Relaxed structures from a DFT study of CH3C(CH)NH adsorbed on Si-terminated CoSi2(111)

They can include metastable forms and reference structures, such as a clean host or a free molecule. Learned potentials proposed many of the starting structures, and made any amorphous part.

A slab (C3Co36H5NSi72), relaxed in rev-vdW-DF2 with the first 54 atoms held:
117
Lattice="11.3475 0 0 -5.6737 9.8272 0 0 0 27.5" pbc="T T F"
Si 0 2.184 6
Si 3.783 2.184 6
Si 7.565 2.184 6
Si -1.891 5.46 6
Si 1.891 5.46 6
Si 5.674 5.46 6
Si -3.782 8.735 6
Si 0 8.735 6
Si 3.783 8.735 6
Co 1.891 1.092 6.772
Co 5.674 1.092 6.772
Co 9.456 1.092 6.772
Co 0 4.368 6.772
Co 3.783 4.368 6.772
Co 7.565 4.368 6.772
Co -1.891 7.643 6.772
Co 1.891 7.643 6.772
Co 5.674 7.643 6.772
Si 0 0 7.544
Si 3.783 0 7.544
Si 7.565 0 7.544
Si -1.891 3.276 7.544
Si 1.891 3.276 7.544
Si 5.674 3.276 7.544
Si -3.783 6.552 7.544
Si 0 6.552 7.544
Si 3.783 6.552 7.544
Si 1.891 1.092 9.088
Si 5.674 1.092 9.088
Si 9.456 1.092 9.088
Si 0 4.368 9.088
Si 3.783 4.368 9.088
Si 7.565 4.368 9.088
Si -1.891 7.643 9.088
Si 1.891 7.643 9.088
Si 5.674 7.643 9.088
Co 0 0 9.861
Co 3.783 0 9.861
Co 7.565 0 9.861
Co -1.891 3.276 9.861
Co 1.891 3.276 9.861
Co 5.674 3.276 9.861
Co -3.783 6.552 9.861
Co 0 6.552 9.861
Co 3.783 6.552 9.861
Si 0 2.184 10.633
Si 3.783 2.184 10.633
Si 7.565 2.184 10.633
Si -1.891 5.46 10.633
Si 1.891 5.46 10.633
Si 5.674 5.46 10.633
Si -3.782 8.735 10.633
Si 0 8.735 10.633
Si 3.783 8.735 10.633
Si -1.859 3.254 12.191
Si 1.919 3.262 12.193
Si 5.706 3.257 12.193
Si -3.75 6.537 12.188
Si 0.031 6.542 12.193
Si 3.809 6.535 12.193
Si -5.645 9.811 12.191
Si -1.858 9.819 12.188
Si 1.92 9.815 12.185
Co 0.03 2.167 12.936
Co 3.807 2.179 12.938
Co 7.597 2.169 12.935
Co -1.863 5.439 12.935
Co 1.915 5.447 12.945
Co 5.703 5.447 12.936
Co -3.754 8.725 12.946
Co 3.805 8.72 12.94
Co 0.033 8.728 12.951
Si 1.922 1.081 13.712
Si 5.692 1.088 13.722
Si 9.479 1.077 13.709
Si 0.023 4.351 13.713
Si 3.804 4.359 13.714
Si 7.586 4.352 13.711
Si -1.864 7.632 13.675
Si 1.911 7.635 13.712
Si 5.695 7.632 13.703
Si 0.021 2.153 15.25
Si 7.601 2.164 15.238
Si -1.87 5.421 15.248
Si 5.692 5.457 15.243
Si 3.822 8.708 15.245
Si 3.804 2.184 15.26
Si 1.905 5.458 15.26
Si -3.773 8.719 15.27
Si 0.015 8.766 15.268
Co -1.878 7.612 15.948
Co 1.922 1.072 16.015
Co 9.463 1.058 16.014
Co 0.022 4.334 16.017
Co 7.585 4.343 16.023
Co 3.788 4.37 16.024
Co 5.689 7.624 16.014
Co 1.895 7.663 16.024
Co 5.685 1.154 16.054
Si 0.004 6.525 16.638
Si -1.873 3.251 16.686
Si 1.901 3.258 16.697
Si 5.674 3.338 16.669
Si -3.765 6.531 16.674
Si 3.778 6.551 16.688
Si -5.657 9.824 16.693
Si -1.861 9.813 16.694
Si 1.903 9.809 16.752
C 6.359 0.897 17.957
N -1.362 9.602 18.442
H 7.018 1.621 18.465
C 5.484 0.235 18.872
H -1.925 9.053 19.096
C 5.87 0.017 20.305
H 0.718 8.875 20.391
H 6.567 0.794 20.642
H -0.677 9.825 20.971

A slab (C3Co36H5NSi72), relaxed in rev-vdW-DF2 with the first 54 atoms held:
117
Lattice="11.3475 0 0 -5.6737 9.8272 0 0 0 27.5" pbc="T T F"
Si 0 2.184 6
Si 3.783 2.184 6
Si 7.565 2.184 6
Si -1.891 5.46 6
Si 1.891 5.46 6
Si 5.674 5.46 6
Si -3.782 8.735 6
Si 0 8.735 6
Si 3.783 8.735 6
Co 1.891 1.092 6.772
Co 5.674 1.092 6.772
Co 9.456 1.092 6.772
Co 0 4.368 6.772
Co 3.783 4.368 6.772
Co 7.565 4.368 6.772
Co -1.891 7.643 6.772
Co 1.891 7.643 6.772
Co 5.674 7.643 6.772
Si 0 0 7.544
Si 3.783 0 7.544
Si 7.565 0 7.544
Si -1.891 3.276 7.544
Si 1.891 3.276 7.544
Si 5.674 3.276 7.544
Si -3.783 6.552 7.544
Si 0 6.552 7.544
Si 3.783 6.552 7.544
Si 1.891 1.092 9.088
Si 5.674 1.092 9.088
Si 9.456 1.092 9.088
Si 0 4.368 9.088
Si 3.783 4.368 9.088
Si 7.565 4.368 9.088
Si -1.891 7.643 9.088
Si 1.891 7.643 9.088
Si 5.674 7.643 9.088
Co 0 0 9.861
Co 3.783 0 9.861
Co 7.565 0 9.861
Co -1.891 3.276 9.861
Co 1.891 3.276 9.861
Co 5.674 3.276 9.861
Co -3.783 6.552 9.861
Co 0 6.552 9.861
Co 3.783 6.552 9.861
Si 0 2.184 10.633
Si 3.783 2.184 10.633
Si 7.565 2.184 10.633
Si -1.891 5.46 10.633
Si 1.891 5.46 10.633
Si 5.674 5.46 10.633
Si -3.782 8.735 10.633
Si 0 8.735 10.633
Si 3.783 8.735 10.633
Si -1.86 3.259 12.194
Si 1.915 3.258 12.186
Si 5.7 3.26 12.189
Si -3.753 6.533 12.193
Si 0.022 6.525 12.186
Si 3.799 6.529 12.192
Si -5.645 9.816 12.19
Si -1.862 9.806 12.19
Si 1.917 9.804 12.188
Co 0.027 2.17 12.941
Co 3.808 2.168 12.934
Co 7.587 2.163 12.934
Co 5.694 5.447 12.937
Co -3.76 8.722 12.928
Co 3.811 8.721 12.938
Co -1.871 5.438 12.951
Co 1.907 5.433 12.96
Co 0.024 8.71 12.953
Si 1.915 1.083 13.708
Si 5.694 1.075 13.699
Si 9.478 1.083 13.708
Si 0.009 4.353 13.745
Si 3.798 4.353 13.703
Si 7.58 4.353 13.704
Si -1.873 7.627 13.702
Si 1.914 7.626 13.679
Si 5.698 7.632 13.708
Si 0.034 2.166 15.242
Si 3.833 2.156 15.232
Si 7.572 2.169 15.239
Si 5.679 5.454 15.247
Si -3.757 8.739 15.238
Si 3.823 8.739 15.249
Si -1.869 5.438 15.278
Si 1.866 5.439 15.273
Si 0.015 8.721 15.283
Co 1.918 1.104 16.018
Co 5.698 1.081 16.011
Co 9.491 1.087 16.02
Co 3.772 4.358 16.01
Co 7.553 4.367 16.008
Co -1.882 7.635 15.993
Co 1.933 7.648 15.953
Co 5.707 7.646 16.015
Co -0.035 4.317 16.081
Si 3.818 6.551 16.633
Si 7.592 0.006 16.667
Si 9.366 3.241 16.654
Si 1.967 3.251 16.719
Si 5.668 3.278 16.677
Si -3.773 6.553 16.684
Si -0.01 6.558 16.722
Si -5.641 9.822 16.688
Si -1.886 9.817 16.681
N 0.722 3.91 17.927
H 0.293 3.104 18.406
C 0.576 6.257 18.474
C 0.903 5 18.847
H 0.739 7.078 19.178
H 2.504 4.211 20.031
C 1.483 4.605 20.171
H 0.889 3.803 20.642
H 1.524 5.457 20.859
